Relaxed structures from a DFT study of the reaction O-H* + AlMe3 → O-AlMe2* + CH4 (first ligand exchange) on hydroxylated monoclinic HfO2(-111), with 2.3 terminal OH and 2.3 bridging OH per nm²

They can include metastable forms and reference structures, such as a clean host or a free molecule. Learned potentials proposed many of the starting structures, and made any amorphous part.

A slab (AlC3H21Hf36O78), relaxed in r2SCAN+rVV10 with the first 45 atoms held:
139
Lattice="11.8704 0 0 -4.9449 11.0328 0 0 0 27.5" pbc="T T F"
H 5.751 0.775 6.004
H 0.148 4.439 6
H 6.411 8.122 6.001
O 6.536 0.742 6.556
O 0.933 4.409 6.553
O 7.196 8.091 6.554
H 7.313 2.317 6.789
H 1.708 5.995 6.787
H -3.897 9.674 6.787
O 7.827 3.063 7.194
O 2.221 6.74 7.193
O -3.384 10.418 7.194
O 10.59 0.437 7.717
O 4.985 4.115 7.717
O -0.62 7.793 7.717
O 4.18 0.523 7.891
O -1.425 4.201 7.891
O 4.84 7.878 7.891
O 1.743 1.992 8.309
Hf 9.5 2.307 8.263
O 8.008 5.67 8.308
Hf 3.895 5.984 8.263
O 2.403 9.348 8.307
Hf -1.71 9.662 8.263
Hf 6.26 0.164 8.485
O 8.253 0.694 8.528
Hf 3.756 2.563 8.468
Hf 0.655 3.841 8.484
O 2.648 4.372 8.528
Hf -1.849 6.241 8.467
Hf 6.92 7.519 8.484
O -2.957 8.05 8.527
Hf 4.416 9.918 8.467
Hf 0.508 0.409 8.787
Hf 6.774 4.087 8.787
Hf 1.168 7.764 8.787
O 5.817 2.115 9.188
O 0.213 5.793 9.187
O 6.478 9.47 9.187
O -0.555 2.245 9.378
O 5.71 5.923 9.378
O 0.105 9.6 9.378
O 8.502 3.201 9.728
O 2.897 6.879 9.728
O -2.708 10.556 9.728
O 3.698 2.771 10.434
O -1.904 6.437 10.433
O 4.362 10.118 10.435
O 6.61 0.147 10.788
O 1.012 3.828 10.79
O 7.275 7.518 10.795
O 0.205 0.29 10.939
O 6.466 3.982 10.945
O 0.863 7.652 10.938
Hf 5.491 1.985 11.299
Hf -0.105 5.65 11.293
Hf 6.145 9.332 11.292
Hf -0.269 2.276 11.546
Hf 0.387 9.63 11.546
O 4.222 0.411 11.602
O -1.375 4.09 11.619
Hf 5.994 5.964 11.587
O 4.879 7.773 11.603
O 9.626 1.679 11.672
O 4.025 5.361 11.703
O -1.598 9.033 11.675
Hf -2.692 10.859 11.741
Hf 8.509 3.5 11.753
Hf 2.913 7.177 11.757
Hf 8.359 0.123 11.977
Hf 2.762 3.789 11.994
Hf -2.847 7.454 11.977
O 1.764 1.79 12.344
O 8.038 5.475 12.344
O 2.42 9.152 12.35
O 7.237 1.956 12.493
O 1.64 5.633 12.509
O -3.982 9.306 12.547
O -1.05 6.682 12.839
O 4.533 2.979 12.855
O 5.222 10.349 12.854
O -0.291 2.507 13.577
O 6.012 6.284 13.605
O 0.353 9.876 13.58
O 8.812 3.525 13.916
O -2.402 10.88 13.894
O 3.199 7.238 13.952
O 2.39 3.629 14.079
O -3.167 7.335 14.081
O 3.077 11.031 14.053
Hf 1.47 1.685 14.509
Hf 7.709 5.363 14.515
Hf 2.122 9.049 14.501
O -0.012 5.064 14.714
Hf -3.612 9.294 14.7
O 5.598 1.371 14.75
Hf 7.591 1.922 14.787
Hf 4.486 3.198 14.832
Hf 1.995 5.602 14.775
Hf -1.104 6.873 14.801
Hf 5.156 10.588 14.812
O 6.508 3.747 14.939
O 6.279 8.754 14.874
O 0.272 0.076 15.043
Hf -1.262 3.471 15.032
O 0.891 7.451 15.007
Hf -0.604 10.827 15.051
O 4.055 5.209 15.245
Hf 4.974 7.17 15.165
O 9.668 1.566 15.405
O -1.615 8.94 15.445
O 3.909 9.103 15.534
O 3.249 1.633 15.573
O -2.335 5.343 15.576
O 0.417 2.717 16.094
O 6.705 6.267 16.113
O 1.066 10.063 16.104
H 0.938 3.466 16.489
H 1.586 10.809 16.505
O 7.324 1.324 16.717
O 1.72 5.011 16.702
H 7.509 7.629 16.69
O 8.005 8.497 16.782
H 3.337 7.202 17.133
H -3.034 8.314 17.234
H 8.117 1.28 17.257
H 2.485 4.978 17.282
H 4.228 3.714 17.352
H 5.905 3.126 17.476
C 4.323 7.127 17.612
Al 5.901 5.75 17.659
C 5.207 3.895 17.826
H 4.589 8.141 17.92
H 4.057 6.611 18.55
H 5.03 3.648 18.88
H 8.073 5.921 19.037
C 7.061 6.329 19.141
H 7.162 7.416 19.223
H 6.691 5.978 20.11

A slab (AlC3H21Hf36O78), relaxed in r2SCAN+rVV10 with the first 45 atoms held:
139
Lattice="11.8704 0 0 -4.9449 11.0328 0 0 0 27.5" pbc="T T F"
H 5.751 0.775 6.004
H 0.148 4.439 6
H 6.411 8.122 6.001
O 6.536 0.742 6.556
O 0.933 4.409 6.553
O 7.196 8.091 6.554
H 7.313 2.317 6.789
H 1.708 5.995 6.787
H -3.897 9.674 6.787
O 7.827 3.063 7.194
O 2.221 6.74 7.193
O -3.384 10.418 7.194
O 10.59 0.437 7.717
O 4.985 4.115 7.717
O -0.62 7.793 7.717
O 4.18 0.523 7.891
O -1.425 4.201 7.891
O 4.84 7.878 7.891
O 1.743 1.992 8.309
Hf 9.5 2.307 8.263
O 8.008 5.67 8.308
Hf 3.895 5.984 8.263
O 2.403 9.348 8.307
Hf -1.71 9.662 8.263
Hf 6.26 0.164 8.485
O 8.253 0.694 8.528
Hf 3.756 2.563 8.468
Hf 0.655 3.841 8.484
O 2.648 4.372 8.528
Hf -1.849 6.241 8.467
Hf 6.92 7.519 8.484
O -2.957 8.05 8.527
Hf 4.416 9.918 8.467
Hf 0.508 0.409 8.787
Hf 6.774 4.087 8.787
Hf 1.168 7.764 8.787
O 5.817 2.115 9.188
O 0.213 5.793 9.187
O 6.478 9.47 9.187
O -0.555 2.245 9.378
O 5.71 5.923 9.378
O 0.105 9.6 9.378
O 8.502 3.201 9.728
O 2.897 6.879 9.728
O -2.708 10.556 9.728
O 3.698 2.763 10.43
O -1.908 6.45 10.44
O 4.366 10.123 10.433
O 6.608 0.145 10.792
O 1.005 3.828 10.786
O 7.287 7.511 10.803
O 0.209 0.292 10.943
O 6.472 3.98 10.937
O 0.86 7.66 10.947
Hf 5.494 1.977 11.291
Hf -0.124 5.665 11.316
Hf 6.152 9.33 11.288
Hf -0.267 2.279 11.539
Hf 6.001 5.962 11.54
O 4.222 0.414 11.611
O -1.385 4.084 11.606
O 4.885 7.771 11.596
Hf 0.384 9.635 11.597
O 9.628 1.67 11.674
Hf 8.513 3.483 11.749
O 4.027 5.365 11.674
Hf 2.903 7.179 11.744
O -1.596 9.035 11.699
Hf -2.683 10.86 11.748
Hf 8.356 0.116 11.979
Hf 2.757 3.806 11.966
Hf -2.818 7.445 12.016
O 1.772 1.797 12.344
O 2.432 9.158 12.342
O 8.037 5.462 12.36
O 7.229 1.945 12.498
O 1.633 5.636 12.495
O -3.975 9.31 12.54
O 4.553 3.009 12.834
O -1.07 6.647 12.884
O 5.212 10.33 12.854
O -0.281 2.541 13.567
O 6.004 6.257 13.572
O 0.355 9.88 13.626
O 8.801 3.49 13.906
O 3.218 7.197 13.9
O -2.384 10.906 13.943
O 2.423 3.684 14.049
O -3.177 7.33 14.136
O 3.094 11.028 14.073
Hf 1.472 1.705 14.494
Hf 7.743 5.334 14.491
Hf 2.11 9.033 14.483
Hf -3.632 9.328 14.686
O 5.59 1.413 14.786
Hf 7.586 1.921 14.813
Hf 4.492 3.241 14.79
O -0.008 5.049 14.768
Hf 1.986 5.608 14.782
Hf 5.137 10.574 14.809
Hf -1.113 6.841 14.939
O 6.284 8.766 14.861
O 0.238 0.107 14.977
Hf -1.265 3.445 15.041
O 6.507 3.779 14.978
Hf 4.995 7.149 15.029
O 0.911 7.433 14.959
Hf -0.608 10.894 15.196
O 9.667 1.555 15.422
O 4.07 5.268 15.398
O -1.59 8.929 15.422
O 3.243 1.751 15.537
O 9.497 5.258 15.567
O 3.929 9.012 15.551
O 0.42 2.7 16.097
O 6.676 6.344 16.113
O 1.196 10.041 16.058
H 0.942 3.448 16.494
H 1.687 10.752 16.533
H 7.241 6.997 16.551
O 1.734 4.979 16.704
O 7.325 1.378 16.754
O -3.614 8.917 16.775
H -0.204 6.271 16.974
H 4.654 0.652 17.305
H 8.115 1.378 17.301
H 2.518 4.958 17.259
Al -1.817 8.854 17.347
H 7.605 9.146 17.441
C -0.828 7.03 17.475
C -0.967 10.855 17.586
H 3.13 0.328 18.054
H -1.469 6.45 18.144
H -0.059 7.49 18.115
H -0.381 10.39 18.387
C -2.34 8.85 19.28
H -2.97 7.982 19.514
H -2.905 9.74 19.581
H -1.487 8.792 19.964

A slab (AlC3H21Hf36O78), relaxed in r2SCAN+rVV10 with the first 45 atoms held:
139
Lattice="11.8704 0 0 -4.9449 11.0328 0 0 0 27.5" pbc="T T F"
H 5.751 0.775 6.004
H 0.148 4.439 6
H 6.411 8.122 6.001
O 6.536 0.742 6.556
O 0.933 4.409 6.553
O 7.196 8.091 6.554
H 7.313 2.317 6.789
H 1.708 5.995 6.787
H -3.897 9.674 6.787
O 7.827 3.063 7.194
O 2.221 6.74 7.193
O -3.384 10.418 7.194
O 10.59 0.437 7.717
O 4.985 4.115 7.717
O -0.62 7.793 7.717
O 4.18 0.523 7.891
O -1.425 4.201 7.891
O 4.84 7.878 7.891
O 1.743 1.992 8.309
Hf 9.5 2.307 8.263
O 8.008 5.67 8.308
Hf 3.895 5.984 8.263
O 2.403 9.348 8.307
Hf -1.71 9.662 8.263
Hf 6.26 0.164 8.485
O 8.253 0.694 8.528
Hf 3.756 2.563 8.468
Hf 0.655 3.841 8.484
O 2.648 4.372 8.528
Hf -1.849 6.241 8.467
Hf 6.92 7.519 8.484
O -2.957 8.05 8.527
Hf 4.416 9.918 8.467
Hf 0.508 0.409 8.787
Hf 6.774 4.087 8.787
Hf 1.168 7.764 8.787
O 5.817 2.115 9.188
O 0.213 5.793 9.187
O 6.478 9.47 9.187
O -0.555 2.245 9.378
O 5.71 5.923 9.378
O 0.105 9.6 9.378
O 8.502 3.201 9.728
O 2.897 6.879 9.728
O -2.708 10.556 9.728
O 3.698 2.769 10.432
O -1.906 6.449 10.438
O 4.367 10.126 10.433
O 6.608 0.146 10.792
O 1.008 3.826 10.787
O 7.286 7.512 10.798
O 0.21 0.294 10.942
O 6.471 3.98 10.938
O 0.86 7.659 10.947
Hf 5.492 1.978 11.293
Hf -0.117 5.66 11.31
Hf 6.15 9.331 11.288
Hf -0.266 2.278 11.54
Hf 6 5.962 11.54
O 4.222 0.413 11.61
O -1.382 4.084 11.605
O 4.882 7.771 11.591
Hf 0.386 9.636 11.597
O 9.63 1.671 11.677
Hf 8.513 3.483 11.748
O 4.028 5.366 11.683
Hf 2.901 7.178 11.747
O -1.595 9.032 11.698
Hf -2.683 10.858 11.746
Hf 8.356 0.117 11.98
Hf 2.755 3.808 11.979
Hf -2.825 7.447 12.005
O 1.775 1.795 12.346
O 2.432 9.16 12.341
O 8.041 5.46 12.355
O 7.23 1.947 12.498
O 1.632 5.636 12.496
O -3.977 9.311 12.536
O 4.545 3.002 12.838
O -1.068 6.643 12.876
O 5.213 10.329 12.854
O -0.276 2.542 13.57
O 6.025 6.286 13.563
O 0.355 9.876 13.627
O 8.811 3.492 13.904
O 3.212 7.209 13.907
O -2.38 10.897 13.94
O 2.407 3.68 14.07
O -3.171 7.336 14.123
O 3.098 11.029 14.074
Hf 1.482 1.696 14.487
Hf 7.743 5.336 14.486
Hf 2.113 9.034 14.485
Hf -3.63 9.326 14.689
O 5.599 1.405 14.792
Hf 7.59 1.92 14.815
Hf 4.494 3.238 14.795
O -0.005 5.052 14.791
Hf 2.002 5.613 14.815
Hf 5.14 10.574 14.81
Hf -1.112 6.848 14.9
O 6.288 8.769 14.864
O 0.241 0.108 14.977
Hf -1.264 3.449 15.034
O 6.517 3.775 14.966
Hf 4.998 7.147 15.027
O 0.906 7.434 14.96
Hf -0.603 10.891 15.2
O 4.107 5.249 15.313
O 9.676 1.56 15.424
O -1.59 8.919 15.435
O 3.245 1.738 15.534
O 9.498 5.272 15.559
O 3.935 9.016 15.551
O 0.433 2.698 16.108
O 6.679 6.34 16.108
O 1.198 10.037 16.064
H 0.986 3.399 16.511
H 1.689 10.748 16.538
H 7.241 6.987 16.559
O 7.334 1.376 16.755
O 1.903 5.158 16.767
O -3.615 8.921 16.78
H -0.345 6.267 16.932
H 4.654 0.66 17.303
H 8.123 1.376 17.303
H 1.249 5.466 17.399
Al -1.823 8.87 17.366
H 7.594 9.149 17.437
C -0.823 7.058 17.53
C -0.965 10.864 17.591
H 3.135 0.342 18.058
H 0.032 7.477 18.083
H -1.432 6.506 18.249
H -0.377 10.404 18.394
C -2.353 8.885 19.298
H -2.995 8.026 19.533
H -2.907 9.783 19.597
H -1.501 8.817 19.983

A slab (AlC3H21Hf36O78), relaxed in r2SCAN+rVV10 with the first 45 atoms held:
139
Lattice="11.8704 0 0 -4.9449 11.0328 0 0 0 27.5" pbc="T T F"
H 5.751 0.775 6.004
H 0.148 4.439 6
H 6.411 8.122 6.001
O 6.536 0.742 6.556
O 0.933 4.409 6.553
O 7.196 8.091 6.554
H 7.313 2.317 6.789
H 1.708 5.995 6.787
H -3.897 9.674 6.787
O 7.827 3.063 7.194
O 2.221 6.74 7.193
O -3.384 10.418 7.194
O 10.59 0.437 7.717
O 4.985 4.115 7.717
O -0.62 7.793 7.717
O 4.18 0.523 7.891
O -1.425 4.201 7.891
O 4.84 7.878 7.891
O 1.743 1.992 8.309
Hf 9.5 2.307 8.263
O 8.008 5.67 8.308
Hf 3.895 5.984 8.263
O 2.403 9.348 8.307
Hf -1.71 9.662 8.263
Hf 6.26 0.164 8.485
O 8.253 0.694 8.528
Hf 3.756 2.563 8.468
Hf 0.655 3.841 8.484
O 2.648 4.372 8.528
Hf -1.849 6.241 8.467
Hf 6.92 7.519 8.484
O -2.957 8.05 8.527
Hf 4.416 9.918 8.467
Hf 0.508 0.409 8.787
Hf 6.774 4.087 8.787
Hf 1.168 7.764 8.787
O 5.817 2.116 9.188
O 0.213 5.793 9.187
O 6.478 9.47 9.187
O -0.556 2.245 9.378
O 5.71 5.923 9.378
O 0.104 9.6 9.378
O 8.502 3.201 9.728
O 2.897 6.879 9.728
O -2.708 10.556 9.728
O 3.702 2.772 10.442
O -1.904 6.448 10.431
O 4.363 10.127 10.432
O 6.609 0.165 10.796
O 1.015 3.821 10.795
O 7.276 7.505 10.781
O 0.203 0.299 10.938
O 6.471 3.971 10.944
O 0.863 7.658 10.943
Hf 5.479 1.985 11.311
Hf -0.107 5.656 11.292
Hf 6.155 9.331 11.292
Hf -0.269 2.278 11.542
Hf 5.999 5.955 11.541
O 4.217 0.414 11.608
O -1.382 4.091 11.598
O 4.884 7.769 11.599
Hf 0.389 9.646 11.58
O 9.616 1.682 11.673
Hf 8.516 3.5 11.744
O 4.027 5.353 11.687
Hf 2.906 7.171 11.74
O -1.579 9.037 11.695
Hf -2.695 10.846 11.758
Hf 8.361 0.115 11.976
Hf 2.767 3.79 12.006
Hf -2.848 7.473 11.978
O 8.042 5.472 12.342
O 2.436 9.157 12.324
O 1.762 1.786 12.36
O 7.228 1.951 12.539
O 1.635 5.63 12.498
O -3.974 9.305 12.5
O -1.058 6.674 12.838
O 5.207 10.357 12.845
O 4.545 2.964 12.896
O -0.309 2.53 13.574
O 6.005 6.246 13.559
O 0.415 9.958 13.614
O 8.826 3.529 13.903
O 3.2 7.218 13.894
O -2.397 10.856 13.945
O 2.409 3.673 14.086
O -3.181 7.333 14.073
O 3.09 11.017 14.084
Hf 1.452 1.674 14.491
Hf 7.74 5.368 14.493
Hf 2.147 9.026 14.464
Hf 7.61 1.943 14.74
O -0.012 5.059 14.739
O 6.266 8.753 14.733
Hf 1.985 5.611 14.79
Hf -1.112 6.884 14.799
Hf -3.609 9.274 14.8
Hf 5.159 10.559 14.808
Hf 4.479 3.236 14.89
O 6.519 3.783 14.911
O 0.233 0.093 15.007
O 5.619 1.398 14.95
Hf -1.258 3.477 15.044
Hf 5.009 7.159 15.018
O 0.907 7.436 14.978
Hf -0.623 10.846 15.164
O 9.614 1.57 15.433
O 4.054 5.284 15.357
O -1.536 8.879 15.396
O 3.216 1.683 15.489
O -2.347 5.338 15.573
O 3.938 9.006 15.56
O 0.41 2.71 16.101
O 6.676 6.383 16.091
O 1.167 9.948 16.074
H 0.93 3.456 16.497
H 7.191 7.125 16.501
O 1.71 5.042 16.727
O 7.97 8.699 16.732
O 7.31 1.62 16.818
H 1.07 9.452 16.89
H -1.731 10.689 17.139
H 5.363 4.115 17.231
H 8.096 1.452 17.345
H 3.768 3.3 17.346
H 2.498 5.007 17.278
H -3.117 8.645 17.286
C 4.828 3.248 17.63
C 4.089 0.075 17.669
Al 5.696 1.442 17.702
H 3.566 0.781 18.329
H -0.514 10.283 18.304
H 4.796 3.45 18.71
C 6.376 0.943 19.489
H 1.936 11.003 19.493
H 7.105 1.669 19.867
H 5.585 0.878 20.242

A slab (AlC2H17Hf36O78), relaxed in r2SCAN+rVV10 with the first 45 atoms held:
134
Lattice="11.8704 0 0 -4.9449 11.0328 0 0 0 27.5" pbc="T T F"
H 5.751 0.775 6.004
H 0.148 4.439 6
H 6.411 8.122 6.001
O 6.536 0.742 6.556
O 0.933 4.409 6.553
O 7.196 8.091 6.554
H 7.313 2.317 6.789
H 1.708 5.995 6.787
H -3.897 9.674 6.787
O 7.827 3.063 7.194
O 2.221 6.74 7.193
O -3.384 10.418 7.194
O 10.59 0.437 7.717
O 4.985 4.115 7.717
O -0.62 7.793 7.717
O 4.18 0.523 7.891
O -1.425 4.201 7.891
O 4.84 7.878 7.891
O 1.743 1.992 8.309
Hf 9.5 2.307 8.263
O 8.008 5.67 8.308
Hf 3.895 5.984 8.263
O 2.403 9.348 8.307
Hf -1.71 9.662 8.263
Hf 6.26 0.164 8.485
O 8.253 0.694 8.528
Hf 3.756 2.563 8.468
Hf 0.655 3.841 8.484
O 2.648 4.372 8.528
Hf -1.849 6.241 8.467
Hf 6.92 7.519 8.484
O -2.957 8.05 8.527
Hf 4.416 9.918 8.467
Hf 0.508 0.409 8.787
Hf 6.774 4.087 8.787
Hf 1.168 7.764 8.787
O 5.817 2.115 9.188
O 0.213 5.793 9.187
O 6.478 9.47 9.187
O -0.555 2.245 9.378
O 5.71 5.923 9.378
O 0.105 9.6 9.378
O 8.502 3.201 9.728
O 2.897 6.879 9.728
O -2.708 10.556 9.728
O 3.696 2.766 10.433
O -1.904 6.442 10.434
O 4.361 10.121 10.435
O 6.611 0.143 10.788
O 1.009 3.825 10.786
O 7.275 7.515 10.792
O 0.207 0.296 10.941
O 6.467 3.979 10.94
O 0.864 7.653 10.938
Hf 5.492 1.98 11.295
Hf -0.109 5.653 11.295
Hf 6.147 9.332 11.294
Hf -0.269 2.277 11.547
Hf 0.389 9.628 11.546
O 4.224 0.412 11.615
O -1.378 4.09 11.619
Hf 5.996 5.96 11.564
O 4.882 7.77 11.604
O 9.627 1.678 11.675
O 4.023 5.358 11.684
O -1.595 9.037 11.674
Hf -2.695 10.856 11.747
Hf 8.51 3.498 11.753
Hf 2.912 7.17 11.759
Hf 8.36 0.121 11.982
Hf 2.756 3.796 11.986
Hf -2.847 7.464 11.981
O 8.034 5.477 12.344
O 1.77 1.794 12.355
O 2.427 9.145 12.358
O 7.236 1.953 12.492
O 1.634 5.629 12.504
O -3.981 9.309 12.536
O 4.544 3.001 12.843
O -1.05 6.683 12.844
O 5.215 10.35 12.853
O -0.281 2.527 13.579
O 5.982 6.25 13.589
O 0.358 9.868 13.579
O 8.811 3.512 13.917
O 3.212 7.195 13.947
O -2.404 10.878 13.912
O 2.422 3.656 14.083
O -3.164 7.345 14.079
O 3.077 11.024 14.066
Hf 1.471 1.686 14.513
Hf 7.722 5.36 14.51
Hf 2.131 9.031 14.505
O 5.59 1.377 14.73
O -0.005 5.066 14.729
Hf -3.618 9.292 14.748
Hf 7.588 1.923 14.798
Hf 4.493 3.204 14.807
Hf 1.993 5.604 14.808
Hf -1.106 6.878 14.808
O 6.274 8.757 14.839
Hf 5.148 10.578 14.812
O 0.256 0.092 15.011
Hf -1.262 3.47 15.036
O 6.502 3.748 14.964
O 0.897 7.448 15.01
Hf -0.598 10.822 15.041
Hf 5.02 7.133 15.134
O 9.662 1.563 15.413
O 4.058 5.221 15.416
O -1.595 8.933 15.45
O 3.909 9.059 15.531
O 3.261 1.655 15.575
O -2.33 5.336 15.563
O 6.754 6.313 16.031
O 0.421 2.715 16.098
O 1.073 10.065 16.097
H 0.933 3.465 16.501
H 1.589 10.813 16.5
O 7.29 1.342 16.725
O 1.693 5.025 16.735
O -3.866 8.739 16.832
H -2.996 8.773 17.248
H 8.07 1.313 17.285
H 2.473 4.985 17.294
H 4.21 7.355 17.449
Al 7.026 7.308 17.467
C 5.118 7.765 17.925
H 4.898 8.825 18.065
H -2.74 6.312 18.538
C 8.116 6.533 18.89
H 5.071 7.295 18.917
H 7.703 5.585 19.248
H 8.216 7.183 19.764

A slab (AlC2H17Hf36O78), relaxed in r2SCAN+rVV10 with the first 45 atoms held:
134
Lattice="11.8704 0 0 -4.9449 11.0328 0 0 0 27.5" pbc="T T F"
H 5.751 0.775 6.004
H 0.148 4.439 6
H 6.411 8.122 6.001
O 6.536 0.742 6.556
O 0.933 4.409 6.553
O 7.196 8.091 6.554
H 7.313 2.317 6.789
H 1.708 5.995 6.787
H -3.897 9.674 6.787
O 7.827 3.063 7.194
O 2.221 6.74 7.193
O -3.384 10.418 7.194
O 10.59 0.437 7.717
O 4.985 4.115 7.717
O -0.62 7.793 7.717
O 4.18 0.523 7.891
O -1.425 4.201 7.891
O 4.84 7.878 7.891
O 1.743 1.992 8.309
Hf 9.5 2.307 8.263
O 8.008 5.67 8.308
Hf 3.895 5.984 8.263
O 2.403 9.348 8.307
Hf -1.71 9.662 8.263
Hf 6.26 0.164 8.485
O 8.253 0.694 8.528
Hf 3.756 2.563 8.468
Hf 0.655 3.841 8.484
O 2.648 4.372 8.528
Hf -1.849 6.241 8.467
Hf 6.92 7.519 8.484
O -2.957 8.05 8.527
Hf 4.416 9.918 8.467
Hf 0.508 0.409 8.787
Hf 6.774 4.087 8.787
Hf 1.168 7.764 8.787
O 5.817 2.115 9.188
O 0.213 5.793 9.187
O 6.478 9.47 9.187
O -0.555 2.245 9.378
O 5.71 5.923 9.378
O 0.105 9.6 9.378
O 8.502 3.201 9.728
O 2.897 6.879 9.728
O -2.708 10.556 9.728
O 3.696 2.766 10.433
O -1.904 6.442 10.434
O 4.361 10.122 10.435
O 6.611 0.143 10.788
O 1.009 3.825 10.786
O 7.275 7.516 10.792
O 0.207 0.295 10.941
O 6.467 3.979 10.94
O 0.864 7.653 10.938
Hf 5.492 1.98 11.295
Hf -0.109 5.652 11.295
Hf 6.147 9.332 11.294
Hf -0.269 2.276 11.547
Hf 0.389 9.628 11.546
O 4.224 0.412 11.614
O -1.378 4.09 11.619
Hf 5.995 5.961 11.564
O 4.882 7.77 11.603
O 9.627 1.678 11.675
O 4.023 5.358 11.684
O -1.595 9.037 11.673
Hf -2.696 10.856 11.747
Hf 8.51 3.498 11.753
Hf 2.912 7.17 11.759
Hf 8.36 0.121 11.982
Hf 2.756 3.796 11.986
Hf -2.847 7.464 11.981
O 8.034 5.477 12.344
O 1.77 1.794 12.355
O 2.427 9.145 12.358
O 7.236 1.953 12.492
O 1.635 5.629 12.504
O -3.981 9.309 12.537
O 4.543 3 12.843
O -1.05 6.684 12.843
O 5.215 10.35 12.853
O -0.28 2.525 13.578
O 5.981 6.251 13.589
O 0.358 9.868 13.58
O 8.81 3.512 13.916
O 3.212 7.195 13.947
O -2.405 10.878 13.912
O 2.422 3.655 14.083
O -3.163 7.345 14.079
O 3.077 11.025 14.066
Hf 1.471 1.686 14.513
Hf 7.722 5.36 14.51
Hf 2.13 9.031 14.504
O 5.59 1.377 14.73
O -0.006 5.066 14.727
Hf -3.618 9.291 14.75
Hf 7.588 1.923 14.798
Hf 4.493 3.204 14.807
Hf 1.993 5.603 14.807
Hf -1.106 6.877 14.807
O 6.274 8.757 14.841
Hf 5.149 10.577 14.813
O 0.256 0.092 15.014
Hf -1.262 3.468 15.034
O 6.501 3.748 14.963
O 0.897 7.448 15.009
Hf -0.598 10.822 15.041
Hf 5.019 7.134 15.135
O 9.663 1.563 15.412
O 4.056 5.221 15.416
O -1.594 8.934 15.449
O 3.909 9.059 15.53
O 3.261 1.655 15.576
O -2.329 5.334 15.562
O 6.755 6.311 16.03
O 0.42 2.716 16.098
O 1.074 10.065 16.098
H 0.931 3.468 16.501
H 1.59 10.811 16.502
O 7.29 1.35 16.727
O 1.69 5.027 16.735
O -3.863 8.728 16.835
H -2.992 8.761 17.248
H 8.068 1.329 17.29
H 2.469 4.985 17.295
H 4.204 7.343 17.444
Al 7.02 7.304 17.469
C 5.109 7.765 17.916
H 4.882 8.824 18.048
H -2.791 6.233 18.577
C 8.073 6.51 18.909
H 5.066 7.303 18.912
H 7.607 5.591 19.278
H 8.193 7.168 19.776

A slab (AlC2H17Hf36O78), relaxed in r2SCAN+rVV10 with the first 45 atoms held:
134
Lattice="11.8704 0 0 -4.9449 11.0328 0 0 0 27.5" pbc="T T F"
H 5.751 0.775 6.004
H 0.148 4.439 6
H 6.411 8.122 6.001
O 6.536 0.742 6.556
O 0.933 4.409 6.553
O 7.196 8.091 6.554
H 7.313 2.317 6.789
H 1.708 5.995 6.787
H -3.897 9.674 6.787
O 7.827 3.063 7.194
O 2.221 6.74 7.193
O -3.384 10.418 7.194
O 10.59 0.437 7.717
O 4.985 4.115 7.717
O -0.62 7.793 7.717
O 4.18 0.523 7.891
O -1.425 4.201 7.891
O 4.84 7.878 7.891
O 1.743 1.992 8.309
Hf 9.5 2.307 8.263
O 8.008 5.67 8.308
Hf 3.895 5.984 8.263
O 2.403 9.348 8.307
Hf -1.71 9.662 8.263
Hf 6.26 0.164 8.485
O 8.253 0.694 8.528
Hf 3.756 2.563 8.468
Hf 0.655 3.841 8.484
O 2.648 4.372 8.528
Hf -1.849 6.241 8.467
Hf 6.92 7.519 8.484
O -2.957 8.05 8.527
Hf 4.416 9.918 8.467
Hf 0.508 0.409 8.787
Hf 6.774 4.087 8.787
Hf 1.168 7.764 8.787
O 5.817 2.115 9.188
O 0.213 5.793 9.187
O 6.478 9.47 9.187
O -0.555 2.245 9.378
O 5.71 5.923 9.378
O 0.105 9.6 9.378
O 8.502 3.201 9.728
O 2.897 6.879 9.728
O -2.708 10.556 9.728
O 3.696 2.771 10.435
O -1.903 6.441 10.432
O 4.362 10.123 10.434
O 6.611 0.145 10.788
O 1.011 3.824 10.788
O 7.275 7.515 10.79
O 0.208 0.296 10.94
O 6.466 3.979 10.941
O 0.865 7.653 10.938
Hf 5.49 1.982 11.296
Hf -0.106 5.651 11.293
Hf 6.146 9.332 11.294
Hf -0.268 2.277 11.547
Hf 0.391 9.629 11.547
O 4.224 0.411 11.611
O -1.376 4.089 11.617
Hf 5.995 5.961 11.566
O 4.88 7.771 11.6
O 9.629 1.679 11.676
O 4.022 5.359 11.691
O -1.593 9.034 11.674
Hf -2.694 10.853 11.745
Hf 8.51 3.498 11.751
Hf 2.91 7.171 11.761
Hf 8.36 0.122 11.981
Hf 2.755 3.798 11.995
Hf -2.849 7.463 11.977
O 8.037 5.475 12.34
O 1.773 1.792 12.355
O 2.426 9.147 12.357
O 7.236 1.955 12.493
O 1.633 5.63 12.509
O -3.981 9.309 12.534
O 4.537 2.995 12.847
O -1.051 6.675 12.84
O 5.216 10.351 12.852
O -0.274 2.53 13.581
O 5.994 6.265 13.587
O 0.359 9.871 13.579
O 8.819 3.513 13.914
O -2.402 10.873 13.909
O 3.21 7.208 13.952
O 2.409 3.651 14.1
O -3.161 7.346 14.075
O 3.081 11.027 14.065
Hf 1.481 1.677 14.505
Hf 7.722 5.36 14.507
Hf 2.133 9.035 14.505
O 5.596 1.372 14.736
Hf -3.619 9.29 14.746
Hf 7.591 1.922 14.8
Hf 4.494 3.202 14.812
O -0.001 5.07 14.765
Hf 2.012 5.613 14.823
Hf -1.108 6.882 14.797
O 6.274 8.757 14.834
Hf 5.15 10.578 14.811
O 0.257 0.093 15.01
Hf -1.262 3.471 15.029
O 6.509 3.744 14.958
O 0.892 7.454 15.003
Hf -0.595 10.82 15.044
Hf 5.02 7.133 15.142
O 4.081 5.206 15.349
O 9.67 1.568 15.417
O -1.598 8.931 15.454
O 3.911 9.066 15.532
O 3.261 1.644 15.575
O -2.33 5.338 15.564
O 6.763 6.31 16.028
O 0.433 2.709 16.11
O 1.073 10.062 16.103
H 0.98 3.403 16.528
H 1.59 10.81 16.504
O 7.3 1.334 16.726
O 1.844 5.245 16.795
O -3.88 8.744 16.833
H 8.082 1.304 17.283
H 1.101 5.554 17.316
H -3.017 8.785 17.26
H 4.192 7.245 17.443
Al 7.01 7.311 17.462
C 5.083 7.73 17.883
H 4.811 8.78 18.001
H -2.762 6.349 18.576
C 8.087 6.563 18.909
H 5.071 7.282 18.887
H 7.677 5.617 19.275
H 8.166 7.228 19.775
